Crystal record: PtCd5 (P-62m)

This crystal was modelled from PtAg5 (P-62m; itself a constructed crystal) by replacing Ag by Cd.

Method
We optimised the atoms and lattice with plane-wave r2SCAN in our DFT code, keeping the symmetry. For comparison we relaxed it with PBEsol (our DFT code).

Computing times, on virtual CPUs of a shared AMD EPYC server
Method | k-points | One run
r2SCAN (our DFT code) | 8×8×8 | 82 s on 1 CPU
PBEsol (our DFT code) | 8×8×8 | 49 s on 1 CPU
v2-sregTM (VASP) | 8×8×8 | not given
MS2 (GPAW) | 8×8×8 | not given
HSE06 (our DFT code) | 7×7×7 | 2 min on 6 CPUs
One run is the wall time to compute the 6-atom cell from scratch, at fixed geometry with those k-points, plus any analysis of its bands, orbitals and charges, which differs between methods.

The plasma energy is the unscreened one, from the bands' slopes on the Fermi surface, which was sampled on a fine grid of its own, and not on the k-mesh. It is not the plasmon's energy, which is shifted by transitions between bands. Among metals that have been measured, Drude fits to optical data mostly come within 10% of such values for simple and noble metals. They are up to about 40% lower for transition metals and their compounds, and lower still for strongly correlated ones. The mean over directions is a root mean square. Spin-orbit coupling can matter with Pt: in tests on metals with 5d elements, it lowered the plasma energy by 5% typically and 17% at most. The resistivity is only the part that phonons cause in a perfect, ordered crystal, by the Boltzmann equation with harmonic phonons and no thermal expansion. In tests, half of 74 compounds measured 1.1 to 2 times r2SCAN's value, or 1.2 to 2.1 times PBEsol's, in part from their defects. A quarter measured more, carbides often several times as much, and a few about a third less than was computed. Spin-orbit coupling is left out, and can matter with Pt: in tests with Ta, W, Re, Ir and Pt, leaving it out put the resistivity 4 to 36% low. The mean over directions is the inverse of the mean conductivity, and is near a polycrystal's value.

Structure
The crystal is hexagonal (P-62m). Its primitive cell in POSCAR format:
PtCd5
1.0
5.2812 0 0
-2.6406 4.5736 0
0 0 4.7882
Cd Pt
5 1
Direct
0.6667 0.3333 0
0.3333 0.6667 0
0 0.6796 0.5
0.6796 0 0.5
0.3204 0.3204 0.5
0 0 0

Stability
At 0 K, r2SCAN finds no imaginary vibration in a supercell of 72 atoms.

Properties
Property | Method and value
Formation energy (eV/atom) | r2SCAN gives −0.155, PBEsol gives −0.135
Volume per atom (Å³) | r2SCAN gives 19.28, PBEsol gives 18.72
Resistivity from phonons at 300 K (mean over directions), in μΩ cm | r2SCAN gives 8.80, PBEsol gives 7.77
Drude plasma energy (mean over directions), in eV | r2SCAN gives 7.35, PBEsol gives 7.25

It has no band gap in r2SCAN. It has none in HSE06 either.